Relaxed structures from a DFT study of one CO molecule in organosilicate glass (SiCOH) with one methyl group to each Si (modelled as Si22C22O33H66)

They can include metastable forms, forms that only their symmetry keeps from distorting, and reference structures, such as a clean host or a free molecule. Many lattices were held, and may come from another functional. Learned potentials proposed many of the starting structures, and made any amorphous part.

A cell of the film (22 C, 66 H, 33 O and 22 Si atoms), relaxed in r2SCAN+rVV10:
143
Lattice="11.0894 -0.0019 -0.0105 -0.0254 12.0279 0.3979 -0.02 0.3939 12.4046" pbc="T T T"
Si 4.721 3.521 0.145
C 5.822 2.047 0.186
H 0.975 1.756 0.262
O 1.322 7.1 0.305
C 0.791 2.828 0.383
O 5.556 4.842 0.617
H 10.835 2.948 0.667
O 6.151 7.367 0.97
Si 6.351 8.996 1.086
H 6.19 1.865 1.2
O 3.479 3.322 1.178
O 3.675 6.583 1.266
H 3.968 9.509 1.411
Si 5.224 6.157 1.524
Si 2.096 6.584 1.647
Si 1.935 3.496 1.657
H 8.933 2.507 1.878
H 9.396 4.219 1.859
H 10.048 7.134 1.909
O 7.73 9.259 1.929
O 1.624 5.065 1.985
C 4.887 9.724 1.969
H 4.981 10.812 2.062
H 10.605 12.057 2.112
H 7.716 3.755 2.165
H 8.512 6.316 2.216
H 0.859 10.917 2.21
C 8.76 3.48 2.354
H 0.966 0.423 2.707
C 9.271 6.965 2.659
H 2.02 8.726 2.843
C 0.277 11.641 2.792
H 7.439 12.05 2.87
H 4.774 9.312 2.978
O 1.768 2.687 3.056
C 1.783 7.686 3.085
Si 8.527 8.565 3.166
C 5.476 5.798 3.314
H 0.748 7.653 3.434
H 6.086 0.567 3.451
H 9.72 6.434 3.501
H 4.852 4.944 3.606
H 6.511 5.56 3.575
O 9.703 9.554 3.652
H 5.178 6.656 3.926
H 2.428 7.395 3.922
C 6.966 11.981 3.856
H 6.662 10.939 3.996
Si 9.103 3.376 4.163
Si 10.553 10.815 4.211
O 7.445 8.354 4.373
O 10.697 3.289 4.45
Si 1.175 2.908 4.561
Si 8.141 0.489 4.792
O 8.335 2.095 4.779
O 8.522 4.689 4.924
H 2.089 5.173 4.886
H 4.373 1.472 4.995
O 9.572 11.827 5.013
H 3.807 11.873 4.963
O 1.327 1.489 5.34
O 0.568 10.25 5.27
C 3.999 0.528 5.407
C 2.136 4.223 5.43
H 3.19 3.933 5.507
H 10.349 7.352 5.584
H 0.071 5.789 5.743
Si 7.328 8.182 5.986
H 4.888 8.072 6.147
C 10.403 6.435 6.18
H 5.461 9.753 6.231
Si 2.43 0.806 6.328
Si 8.783 5.554 6.275
O 7.557 6.625 6.404
H 1.734 7.871 6.35
H 4.765 12.14 6.435
H 1.772 4.383 6.45
C 5.667 8.726 6.551
O 8.517 9.082 6.638
O 7.481 12.117 6.631
Si 0.931 10.137 6.851
C 1.924 8.61 7.134
H 2.993 8.838 7.137
H 10.749 6.708 7.181
O 1.792 11.442 7.299
O 8.738 4.545 7.548
O 2.714 1.793 7.594
H 5.597 8.691 7.645
O 10.662 10.126 7.737
H 3.255 6.092 7.915
Si 9.185 9.555 8.031
O 9.006 1.206 8.105
H 4.619 4.975 8.055
H 1.665 8.155 8.094
Si 7.775 12.184 8.226
H 5.853 1.565 8.291
C 3.982 5.666 8.616
C 6.256 0.636 8.71
O 8.266 10.701 8.712
O 0.388 1.792 8.796
Si 1.966 2.075 9.015
H 4.614 6.481 8.982
O 9.238 8.303 9.041
H 5.459 11.893 9.012
Si 8.87 4.619 9.171
Si 9.951 1.728 9.321
O 2.152 3.644 9.397
O 9.927 5.805 9.534
H 6.82 5.896 9.597
O 9.469 3.223 9.732
H 6.513 4.159 9.675
H 3.305 8.652 9.688
H 6.435 0.795 9.779
C 7.232 4.941 9.94
Si 3.104 4.815 9.993
Si 9.953 7.321 10.116
O 0.425 7.774 10.249
C 2.694 0.959 10.291
H 3.774 1.127 10.366
H 2.51 11.946 10.389
C 9.818 0.611 10.784
O 2.178 5.864 10.826
C 3.098 8.583 10.76
H 10.114 11.623 10.927
O 4.145 4.126 11.038
H 7.298 4.979 11.032
Si 1.734 7.401 11.133
H 2.844 9.587 11.118
H 8.788 0.551 11.151
H 7.362 9.729 11.245
H 5.624 10.07 11.22
H 2.258 1.103 11.284
H 4.014 8.265 11.269
H 10.442 0.971 11.608
H 8.013 7.256 11.629
C 9.093 7.399 11.729
H 0.902 3.71 11.817
C 6.535 10.154 11.821
H 6.669 2.581 11.936
H 6.743 11.223 11.95
H 9.261 8.354 12.236
H 5.264 1.545 12.263
H 9.473 6.606 12.38

A cell of the film with one added CO (23 C, 66 H, 34 O and 22 Si atoms), relaxed in r2SCAN+rVV10:
145
Lattice="11.7805 -0.0868 0.4694 -0.0951 12.0112 -0.5051 0.4679 -0.5009 11.1745" pbc="T T T"
O 1.023 5.581 0.163
O 10.831 7.206 0.181
O 0.887 10.71 0.272
C 10.539 0.249 0.576
H 11.002 1.24 0.574
H 7.867 9.479 0.588
Si 2.476 10.788 0.632
H 2.745 1.206 0.847
H 9.993 3.461 0.765
Si 2.528 5.677 0.796
H 9.258 5.044 1.037
H 5.527 8.827 0.982
C 8.717 8.95 1.031
O 2.804 7.234 1.143
H 7.21 11.728 1.067
O 7.055 2.715 1.176
H 4.218 0.517 1.502
C 9.539 4.105 1.527
H 10.208 0.038 1.599
C 3.126 0.477 1.567
H 8.318 8.093 1.585
H 9.194 9.627 1.742
H 5.652 7.315 1.887
C 5.269 8.342 1.929
O 2.766 9.772 1.867
H 0.82 1.634 2.113
H 2.59 3.558 2.073
C 6.763 11.85 2.058
Si 3.435 8.316 2.195
Si 8.079 3.288 2.318
H 10.321 4.338 2.252
C 2.738 4.62 2.291
H 6.382 10.884 2.398
H 6.014 0.524 2.452
H 2.831 0.787 2.574
H 3.772 4.732 2.644
H 5.798 8.859 2.736
C 0.174 2.128 2.84
H 0.422 3.193 2.858
H 6.797 5.318 2.908
H 10.919 1.948 2.973
H 11.271 9.158 2.98
H 2.067 4.903 3.108
O 8.599 1.998 3.19
C 7.11 4.407 3.432
O 9.243 11.592 3.44
Si 8.06 0.568 3.741
H 6.208 3.89 3.779
H 9.802 8.543 3.764
C 3.005 7.85 3.932
C 10.696 9.155 3.913
H 1.923 7.742 4.063
H 3.397 11.184 4.114
O 11.284 5.765 4.248
H 3.473 6.899 4.205
H 7.679 4.703 4.319
H 4.667 0.482 4.443
Si 0.297 1.405 4.519
Si 10.291 10.863 4.455
C 10.219 5.962 4.591
H 3.359 8.604 4.645
H 11.307 8.677 4.685
H 7.518 8.808 4.91
O 11.761 -0.285 4.997
H 4.023 4.812 5.058
C 4.071 -0.076 5.171
O 7.33 0.791 5.181
O 1.774 1.608 5.155
H 6.697 10.327 5.31
H 4.666 11.418 5.34
H 0.922 4.576 5.421
H 1.368 9.838 5.378
C 7.174 9.439 5.739
H 5.507 5.482 5.761
O 10.96 2.051 5.907
C 4.547 5.013 5.998
O 9.621 10.869 5.95
Si 2.943 1.024 6.122
H 6.413 8.876 6.288
O 6.266 2.863 6.434
C 1.199 4.865 6.438
H 1.766 5.799 6.376
H 7.655 6.588 6.431
C 1.063 9.653 6.413
Si 7.206 1.561 6.588
H 3.95 5.726 6.571
H 1.214 8.591 6.628
O 3.694 2.332 6.718
H 1.859 4.083 6.826
Si 8.597 9.936 6.811
Si 4.837 3.459 6.941
H 11.77 9.766 6.955
O 8.64 2.015 7.136
H 8.283 5.15 7.24
Si 10.221 2.294 7.326
O 9.436 8.65 7.325
O 2.282 0.21 7.366
C 7.986 6.19 7.396
Si 1.985 10.759 7.554
O 6.505 0.561 7.662
O 10.363 3.877 7.664
O 10.837 6.457 7.656
H 5.218 7.794 7.792
O 3.451 10.132 7.905
Si 11.496 4.995 7.967
Si 9.415 7.18 8.021
H 7.135 6.201 8.081
O 8.097 10.785 8.115
H 10.779 0.21 8.493
O 4.889 3.786 8.531
H 1.422 7.641 8.54
C 10.9 1.28 8.691
C 5.347 8.166 8.813
H 11.965 1.473 8.856
H 7.592 3.749 8.896
H 2.744 6.502 8.881
O 1.176 11.008 8.941
Si 6.985 -0.211 9.012
H 6.422 8.243 9.013
Si 4.528 9.799 9.078
O 5.637 10.991 9.102
H 2.037 2.926 9.223
C 1.93 7.083 9.332
H 2.893 1.396 9.449
H 4.939 7.41 9.492
H 10.365 1.512 9.616
O 11.879 4.864 9.55
O 9.371 7.369 9.637
C 2.745 2.393 9.868
C 7.895 3.699 9.944
Si 4.324 3.332 9.991
H 8.987 3.652 9.974
H 2.376 7.803 10.023
O 7.511 0.847 10.113
Si 0.741 5.964 10.191
O 11.254 9.116 10.309
H 7.588 4.641 10.417
O 3.794 9.776 10.518
O 5.468 2.43 10.721
Si 12.09 10.457 10.703
H 2.259 2.294 10.846
Si 7.091 2.279 10.793
O 4.081 4.705 10.842
Si 10.31 7.907 10.86
H 10.125 -0.224 11.102

A cell of the film with one added CO (23 C, 66 H, 34 O and 22 Si atoms), relaxed in r2SCAN+rVV10:
145
Lattice="11.7805 -0.0868 0.4694 -0.0951 12.0112 -0.5051 0.4679 -0.5009 11.1745" pbc="T T T"
O 1.095 5.636 0.069
O 0.806 11.068 0.209
H 10.655 1.323 0.438
C 10.283 0.295 0.464
Si 2.625 5.596 0.642
C 6.07 6.383 0.572
Si 2.35 10.804 0.632
H 7.859 9.328 0.691
O 3.119 7.1 1.002
H 7.381 11.787 1.006
C 8.76 8.852 1.091
H 3.386 1.064 1.238
O 7.378 2.713 1.219
H 10.344 3.721 1.294
H 9.36 5.183 1.381
H 9.955 0.082 1.486
H 5.4 9.118 1.559
O 2.327 9.534 1.647
H 8.446 7.965 1.653
H 9.226 9.553 1.787
C 3.246 0.237 1.941
H 2.618 3.439 1.862
C 9.67 4.292 1.94
H 0.808 1.407 1.978
C 2.777 4.492 2.111
Si 3.173 8.241 2.174
H 4.243 -0.089 2.254
H 6.152 0.594 2.324
H 6.469 10.934 2.272
C 6.974 -0.11 2.476
Si 8.195 3.324 2.496
H 3.796 4.582 2.506
C 4.934 8.736 2.473
H 0.451 3.033 2.598
C 0.18 1.976 2.666
H 2.728 0.607 2.827
H 10.923 1.794 2.814
H 10.257 4.638 2.799
H 5.537 7.893 2.832
H 2.079 4.754 2.911
H 6.783 5.278 2.999
H 11.318 9.086 3.078
H 4.979 9.521 3.236
O 8.672 2.016 3.369
O 9.295 11.536 3.399
C 7.059 4.359 3.526
H 1.365 7.287 3.576
Si 8.122 0.536 3.749
C 2.408 7.586 3.721
H 6.141 3.812 3.763
H 9.82 8.502 3.828
C 10.715 9.108 3.993
H 2.965 6.714 4.08
Si 0.309 1.395 4.398
H 3.463 11.122 4.359
H 7.532 4.626 4.477
H 2.433 8.336 4.516
Si 10.308 10.838 4.47
H 4.729 0.414 4.599
H 11.294 8.635 4.792
H 7.543 8.959 4.792
O 11.767 -0.29 5.025
O 1.814 1.631 4.963
H 0.723 5.007 5.145
H 4.16 4.985 5.131
O 7.355 0.621 5.188
C 4.09 -0.06 5.348
H 1.284 9.952 5.353
H 6.562 10.286 5.416
H 4.635 11.536 5.627
C 7.164 9.422 5.712
O 11.018 2.132 5.762
O 9.588 10.896 5.941
H 5.562 5.586 6.036
Si 2.871 1.109 6.082
C 4.6 5.074 6.13
O 6.154 2.739 6.183
C 1.145 5.042 6.156
H 1.788 5.925 6.213
H 6.512 8.695 6.202
H 1.762 4.149 6.291
H 7.796 6.483 6.364
C 1.072 9.703 6.397
Si 7.217 1.565 6.488
H 1.413 8.681 6.586
O 3.57 2.446 6.683
H 3.939 5.695 6.74
Si 8.57 9.947 6.791
O 8.631 2.212 6.878
Si 4.853 3.417 6.888
H 11.766 9.625 6.994
Si 10.223 2.376 7.153
O 2.056 0.369 7.28
O 9.436 8.679 7.299
H 8.24 5.153 7.435
C 8.004 6.219 7.407
Si 1.851 10.935 7.518
O 10.433 3.934 7.555
H 4.925 8.07 7.613
O 6.619 0.685 7.713
O 10.85 6.524 7.664
Si 11.556 5.064 7.84
O 3.357 10.471 7.933
H 7.093 6.386 7.99
Si 9.424 7.224 8.021
O 8.05 10.757 8.111
H 10.857 0.234 8.161
C 10.786 1.27 8.501
O 5.128 3.55 8.482
H 1.429 7.795 8.546
C 5.182 8.374 8.632
H 6.273 8.419 8.717
H 2.783 6.669 8.799
O 0.959 11.144 8.85
H 11.77 1.567 8.878
H 8.03 3.619 8.906
Si 7.025 -0.159 9.04
Si 4.437 10.009 9.054
O 5.605 11.145 9.118
H 2.366 2.324 9.225
H 10.078 1.296 9.332
C 1.961 7.199 9.294
H 4.834 7.594 9.313
O 12.055 4.884 9.389
H 3.486 1.005 9.584
O 9.361 7.445 9.63
C 3.149 1.992 9.914
Si 4.551 3.183 9.957
H 9.403 3.371 9.991
C 8.328 3.574 9.956
H 2.395 7.881 10.028
Si 0.81 5.993 10.078
O 7.639 0.816 10.172
H 8.179 4.568 10.384
O 11.262 9.147 10.384
O 3.713 9.926 10.5
O 4.079 4.591 10.624
Si 11.952 10.598 10.657
O 5.774 2.57 10.832
H 2.692 1.881 10.904
Si 7.377 2.285 10.854
O 6.621 6.641 10.905
Si 10.328 7.903 10.861
H 9.884 -0.276 10.975
O 11.317 6.659 11.236

A cell of the film with one added CO (23 C, 66 H, 34 O and 22 Si atoms), relaxed in r2SCAN+rVV10:
145
Lattice="11.7805 -0.0868 0.4694 -0.0951 12.0112 -0.5051 0.4679 -0.5009 11.1745" pbc="T T T"
O 0.977 5.596 0.152
O 10.785 7.226 0.181
O 0.844 10.724 0.263
C 10.499 0.267 0.572
H 10.965 1.257 0.568
H 7.816 9.492 0.578
Si 2.433 10.801 0.626
H 2.698 1.22 0.846
H 9.965 3.479 0.766
Si 2.481 5.694 0.786
H 9.218 5.058 1.028
H 5.475 8.852 0.968
C 8.669 8.974 1.027
O 2.758 7.252 1.128
H 7.169 11.744 1.058
O 7.019 2.728 1.165
H 4.174 0.532 1.498
C 9.501 4.122 1.523
H 10.17 0.058 1.595
C 3.082 0.49 1.564
H 8.275 8.121 1.59
H 9.141 9.662 1.73
H 5.602 7.327 1.853
C 5.223 8.355 1.911
O 2.719 9.785 1.863
H 0.783 1.661 2.107
H 2.536 3.582 2.076
Si 3.391 8.329 2.184
Si 8.04 3.303 2.308
H 10.275 4.363 2.255
C 2.682 4.645 2.288
H 5.971 0.54 2.442
H 6.34 10.9 2.388
C 6.816 -0.145 2.554
H 2.787 0.795 2.572
H 3.711 4.761 2.651
H 5.76 8.86 2.72
C 0.134 2.148 2.837
H 0.376 3.214 2.862
H 6.762 5.336 2.895
H 10.88 1.964 2.969
H 11.239 9.189 2.954
H 2.001 4.933 3.095
O 8.556 2.014 3.184
C 7.07 4.424 3.419
O 9.198 11.608 3.434
Si 8.017 0.584 3.733
H 9.77 8.56 3.727
H 6.166 3.91 3.764
C 2.964 7.855 3.921
C 10.661 9.174 3.885
H 1.883 7.731 4.052
H 3.357 11.194 4.103
H 3.447 6.911 4.193
H 7.638 4.718 4.307
O 11.13 5.753 4.297
H 4.629 0.489 4.436
Si 10.251 10.876 4.442
Si 0.258 1.418 4.512
C 10.081 6.016 4.646
H 3.308 8.613 4.635
H 11.272 8.688 4.654
H 7.481 8.787 4.913
O 11.72 -0.271 4.987
H 3.956 4.816 5.055
C 4.032 -0.069 5.162
O 7.283 0.807 5.171
O 1.735 1.616 5.15
H 6.687 10.336 5.251
H 4.626 11.423 5.331
H 0.886 4.634 5.417
H 1.325 9.848 5.369
H 5.454 5.487 5.728
C 7.134 9.451 5.715
O 10.921 2.061 5.902
O 9.584 10.871 5.939
C 4.496 5.023 5.984
Si 2.907 1.032 6.115
H 6.349 8.924 6.266
O 6.23 2.884 6.428
C 1.154 4.889 6.446
H 1.731 5.819 6.419
C 1.014 9.668 6.403
H 7.525 6.643 6.494
Si 7.161 1.577 6.58
H 3.911 5.742 6.561
H 1.153 8.605 6.622
O 3.659 2.339 6.711
H 1.802 4.09 6.818
Si 8.552 9.946 6.797
Si 4.796 3.473 6.932
H 11.723 9.793 6.94
O 8.599 2.019 7.128
H 8.233 5.181 7.186
Si 10.179 2.303 7.32
O 9.382 8.661 7.323
O 2.248 0.218 7.361
C 7.921 6.204 7.415
Si 1.94 10.768 7.547
O 6.455 0.581 7.653
O 10.316 3.888 7.653
O 10.779 6.468 7.653
H 5.2 7.813 7.784
O 3.401 10.13 7.901
Si 11.443 5.008 7.966
Si 9.359 7.193 8.022
H 7.111 6.153 8.147
O 8.048 10.801 8.095
H 10.723 0.222 8.496
O 4.846 3.804 8.522
H 1.363 7.655 8.53
C 10.859 1.291 8.685
H 11.927 1.472 8.841
C 5.308 8.178 8.81
H 7.575 3.755 8.883
H 2.688 6.518 8.866
O 1.131 11.022 8.932
Si 6.937 -0.197 8.999
H 6.379 8.254 9.031
Si 4.483 9.808 9.072
O 5.588 11.003 9.088
H 1.996 2.939 9.222
C 1.875 7.097 9.321
H 2.855 1.409 9.438
H 4.889 7.415 9.475
H 10.335 1.536 9.614
O 11.817 4.877 9.551
O 9.323 7.387 9.638
C 2.707 2.405 9.862
C 7.868 3.705 9.933
Si 4.284 3.347 9.982
H 8.96 3.654 9.972
H 2.321 7.818 10.01
O 7.465 0.856 10.104
Si 0.688 5.979 10.185
O 11.207 9.134 10.305
H 7.563 4.649 10.403
O 3.754 9.788 10.515
O 5.432 2.449 10.709
Si 12.046 10.473 10.696
H 2.225 2.301 10.841
Si 7.054 2.29 10.781
O 4.039 4.719 10.837
Si 10.263 7.926 10.859
H 10.085 -0.203 11.099

A cell of the film with one added CO (23 C, 66 H, 34 O and 22 Si atoms), relaxed in r2SCAN+rVV10:
145
Lattice="11.7805 -0.0868 0.4694 -0.0951 12.0112 -0.5051 0.4679 -0.5009 11.1745" pbc="T T T"
O 0.823 10.788 0.285
C 10.405 0.175 0.513
H 10.855 1.17 0.555
Si 2.455 5.672 0.737
Si 2.402 10.824 0.686
H 10.292 3.266 0.766
H 5.426 9.09 0.769
H 7.894 9.143 0.794
H 9.584 4.874 0.947
O 2.791 7.228 1.026
H 2.917 1.255 1.111
C 8.81 8.631 1.103
H 7.354 11.584 1.144
O 7.248 2.8 1.253
H 5.656 7.454 1.397
H 10.02 -0.06 1.511
C 9.851 3.959 1.488
H 8.516 7.715 1.627
C 5.257 8.447 1.639
C 3.124 0.431 1.798
H 9.33 9.28 1.81
O 2.658 9.718 1.849
H 4.213 0.329 1.854
H 0.808 1.396 2.116
Si 3.457 8.308 2.06
C 6.835 11.847 2.072
H 2.136 3.72 2.219
H 10.633 4.237 2.2
H 6.159 0.566 2.323
C 2.083 4.806 2.315
Si 8.357 3.297 2.356
H 5.844 8.843 2.474
H 6.349 10.952 2.467
H 1.063 5.074 2.611
H 2.765 0.693 2.795
C 0.124 1.888 2.807
H 0.286 2.964 2.758
O 4.793 3.727 2.782
H 10.884 1.608 2.947
H 7.156 5.397 2.939
H 2.748 5.102 3.127
H 11.202 9.014 3.19
O 8.695 1.977 3.267
C 4.902 2.733 3.32
C 7.7 4.619 3.487
O 9.243 11.546 3.515
Si 8.093 0.564 3.795
C 3.222 7.808 3.828
H 8.553 5.096 3.987
H 9.694 8.473 3.956
H 3.811 6.92 4.08
H 2.17 7.598 4.051
C 10.603 9.062 4.107
H 7.045 4.229 4.272
H 3.404 11.119 4.273
Si 0.284 1.3 4.529
H 3.55 8.616 4.492
H 4.717 0.385 4.637
Si 10.256 10.813 4.564
O 11.667 11.619 4.595
H 0.372 5.048 4.842
H 11.177 8.589 4.91
H 7.431 8.95 4.915
O 1.774 1.564 5.119
O 7.316 0.814 5.209
H 4.109 4.903 5.235
C 4.06 -0.134 5.339
H 1.336 9.904 5.355
H 6.596 10.435 5.392
H 4.584 11.368 5.579
H 1.539 4.148 5.818
C 0.933 5.059 5.782
H 1.605 5.922 5.756
C 7.087 9.535 5.776
O 10.954 1.986 5.893
O 9.562 10.929 6.041
Si 2.885 1.011 6.174
C 4.42 5.034 6.276
H 5.323 5.653 6.286
H 7.681 6.502 6.313
H 6.339 8.936 6.303
C 1.198 9.563 6.386
O 6.168 2.856 6.46
H 1.636 8.565 6.473
Si 7.182 1.605 6.608
O 3.594 2.331 6.795
H 3.627 5.576 6.797
Si 8.521 9.979 6.857
H 11.902 9.387 7.037
O 8.611 2.134 7.092
Si 4.763 3.416 7.079
Si 10.204 2.346 7.282
H 8.203 5.123 7.287
C 7.939 6.183 7.33
O 9.348 8.663 7.289
O 2.129 0.231 7.387
O 10.379 3.942 7.523
Si 11.524 5.079 7.645
O 10.787 6.532 7.592
Si 1.952 10.765 7.564
O 6.559 0.618 7.739
H 5.151 7.919 7.87
H 7.05 6.288 7.958
Si 9.345 7.191 7.968
O 3.467 10.296 7.959
O 8.054 10.77 8.206
H 1.428 7.873 8.446
H 10.723 0.31 8.539
O 0.455 4.978 8.63
C 10.841 1.385 8.706
O 4.894 3.628 8.685
H 2.845 6.843 8.739
H 11.903 1.581 8.881
C 5.355 8.319 8.868
O 1.074 10.932 8.915
H 7.601 3.763 8.951
H 6.44 8.411 8.988
Si 7.018 -0.145 9.101
Si 4.521 9.948 9.145
C 1.959 7.29 9.203
O 5.627 11.142 9.22
H 2.148 2.673 9.363
H 10.288 1.647 9.613
O 9.266 7.391 9.581
H 5.005 7.579 9.596
H 3.037 1.183 9.7
Si 0.855 5.973 9.858
C 7.932 3.745 9.992
H 9.026 3.741 9.993
H 2.296 7.968 9.99
C 2.84 2.195 10.065
O 7.648 0.884 10.178
Si 4.39 3.184 10.172
O 11.226 9.031 10.367
H 7.601 4.682 10.459
O 3.747 9.902 10.56
Si 12.01 10.416 10.7
Si 10.294 7.766 10.792
O 5.591 2.342 10.876
Si 7.22 2.302 10.886
H 10.032 -0.298 10.988
H 2.321 2.124 11.027
O 1.595 5.071 10.98
O 11.29 6.496 11.016
O 4.164 4.531 11.069

A cell of the film with one added CO (23 C, 66 H, 34 O and 22 Si atoms), relaxed in r2SCAN+rVV10:
145
Lattice="11.7805 -0.0868 0.4694 -0.0951 12.0112 -0.5051 0.4679 -0.5009 11.1745" pbc="T T T"
O 1.088 5.623 0.176
O 10.88 7.225 0.18
O 0.939 10.749 0.297
C 10.589 0.281 0.594
H 11.051 1.272 0.595
H 7.92 9.495 0.622
Si 2.527 10.825 0.662
H 10.044 3.493 0.769
Si 2.595 5.715 0.807
H 2.804 1.245 0.893
H 9.329 5.08 1.071
H 5.602 8.841 1.081
C 8.773 8.965 1.058
H 7.272 11.765 1.076
O 7.119 2.749 1.192
O 2.883 7.27 1.152
C 9.603 4.131 1.545
H 10.254 0.069 1.615
C 3.178 0.51 1.612
H 4.27 0.546 1.553
H 8.378 8.103 1.606
H 9.25 9.638 1.772
O 2.811 9.802 1.892
H 5.71 7.361 2.042
C 5.314 8.384 2.033
H 0.874 1.65 2.13
H 2.653 3.595 2.085
Si 3.473 8.346 2.233
Si 8.142 3.317 2.338
H 10.396 4.344 2.266
C 2.801 4.657 2.302
H 6.432 10.92 2.399
H 6.076 0.565 2.458
C 6.915 -0.126 2.571
H 2.878 0.814 2.618
H 3.832 4.769 2.66
H 5.805 8.935 2.842
C 0.235 2.152 2.858
H 0.496 3.214 2.874
H 6.905 5.369 2.947
H 10.979 1.98 2.994
H 11.344 9.17 3.033
H 2.125 4.942 3.113
O 8.659 2.024 3.208
C 7.169 4.432 3.452
O 9.294 11.611 3.452
H 6.239 3.933 3.747
Si 8.117 0.594 3.755
H 9.856 8.564 3.785
C 2.988 7.869 3.954
C 10.746 9.175 3.952
H 1.902 7.766 4.053
H 3.464 11.201 4.139
H 3.444 6.914 4.233
C 11.091 5.86 4.274
H 7.713 4.678 4.369
H 4.732 0.499 4.465
Si 0.356 1.431 4.538
Si 10.339 10.889 4.476
O 10.028 5.867 4.677
H 3.327 8.616 4.681
H 11.336 8.7 4.742
H 7.569 8.824 4.941
O 11.808 -0.257 5.017
H 4.093 4.846 5.068
C 4.137 -0.058 5.194
O 7.388 0.816 5.195
O 1.835 1.619 5.171
H 6.747 10.345 5.328
H 0.945 4.684 5.392
H 1.399 9.89 5.397
H 4.732 11.44 5.366
H 5.566 5.517 5.79
C 7.225 9.462 5.765
O 11.028 2.09 5.926
C 4.605 5.044 6.014
O 9.665 10.907 5.969
Si 3.007 1.045 6.141
H 6.466 8.904 6.321
O 6.324 2.892 6.438
C 1.242 4.909 6.421
H 1.836 5.827 6.4
H 7.744 6.608 6.424
C 1.109 9.691 6.434
Si 7.266 1.594 6.599
H 4.001 5.753 6.585
H 1.26 8.627 6.632
O 3.752 2.361 6.728
H 1.881 4.087 6.756
Si 8.649 9.968 6.832
Si 4.896 3.486 6.952
H 11.817 9.806 6.992
O 8.7 2.054 7.141
Si 10.28 2.332 7.342
H 8.347 5.181 7.273
O 9.497 8.687 7.342
O 2.35 0.235 7.391
C 8.054 6.226 7.403
Si 2.041 10.786 7.578
O 6.567 0.598 7.678
O 10.421 3.914 7.683
O 10.899 6.498 7.692
H 5.295 7.826 7.841
O 3.501 10.148 7.932
Si 11.557 5.031 7.978
Si 9.474 7.219 8.041
H 7.188 6.256 8.07
O 8.147 10.814 8.137
H 10.822 0.245 8.51
O 4.954 3.808 8.543
H 1.472 7.689 8.56
C 10.953 1.313 8.706
H 12.019 1.498 8.87
H 7.657 3.782 8.912
H 2.806 6.564 8.898
C 5.411 8.204 8.861
Si 7.039 -0.175 9.03
O 1.229 11.039 8.963
H 6.483 8.285 9.074
Si 4.583 9.835 9.108
O 5.685 11.034 9.118
H 2.099 2.956 9.239
C 1.986 7.134 9.351
H 2.953 1.424 9.469
H 4.997 7.45 9.539
H 10.422 1.551 9.633
O 11.966 4.889 9.553
O 9.413 7.414 9.656
C 2.806 2.424 9.885
Si 4.386 3.362 10.004
C 7.956 3.733 9.961
H 9.049 3.689 9.995
H 2.421 7.855 10.046
O 7.571 0.88 10.13
Si 0.805 5.998 10.199
O 11.308 9.146 10.338
Si 0.362 10.577 10.256
H 7.646 4.675 10.433
O 3.85 9.824 10.549
O 5.529 2.463 10.739
Si 7.153 2.313 10.809
O 4.144 4.74 10.849
H 2.322 2.327 10.864
Si 10.361 7.935 10.879
H 10.178 -0.192 11.116
